Relaxed crystal structures

MgAl2SiSb4 (I-4), relaxed in r2SCAN+rVV10:
{"group": "I-4", "cell": {"a": 6.175, "c": 12.391}, "sites": [["Al", "2a", 0, 0, 0], ["Al", "2c", 0, 0.5, 0.25], ["Mg", "2d", 0, 0.5, 0.75], ["Si", "2b", 0, 0, 0.5], ["Sb", "8g", 0.2504, 0.2639, 0.1214]]}

Cu2MgTiTe4 (P-42m), relaxed in r2SCAN+rVV10:
{"group": "P-42m", "cell": {"a": 5.991, "c": 6.361}, "sites": [["Ti", "1a", 0, 0, 0], ["Mg", "1b", 0.5, 0.5, 0.5], ["Cu", "2e", 0.5, 0, 0], ["Te", "4n", 0.2438, 0.2438, 0.2403]]}

Cu2MgTiTe4 (P-42m), relaxed in r2SCAN+rVV10:
{"group": "P-42m", "cell": {"a": 5.922, "c": 6.514}, "sites": [["Ti", "1a", 0, 0, 0], ["Mg", "1c", 0, 0, 0.5], ["Cu", "2e", 0.5, 0, 0], ["Te", "4n", 0.26, 0.26, 0.2317]]}

Cu2MgHfTe4 (P-42m), relaxed in r2SCAN+rVV10:
{"group": "P-42m", "cell": {"a": 5.974, "c": 6.568}, "sites": [["Hf", "1a", 0, 0, 0], ["Mg", "1c", 0, 0, 0.5], ["Cu", "2e", 0.5, 0, 0], ["Te", "4n", 0.2657, 0.2657, 0.2381]]}

Cu2MgSiTe4 (Pmn21), relaxed in r2SCAN+rVV10:
{"group": "Pmn2_1", "cell": {"a": 8.445, "b": 7.139, "c": 6.934}, "sites": [["Cu", "4b", 0.2511, 0.3188, 0], ["Mg", "2a", 0, 0.531, 0.1305], ["Si", "2a", 0, 0.182, 0.5243], ["Te", "2a", 0, 0.8527, 0.3906], ["Te", "2a", 0, 0.1504, 0.8855], ["Te", "4b", 0.2432, 0.3368, 0.3761]]}
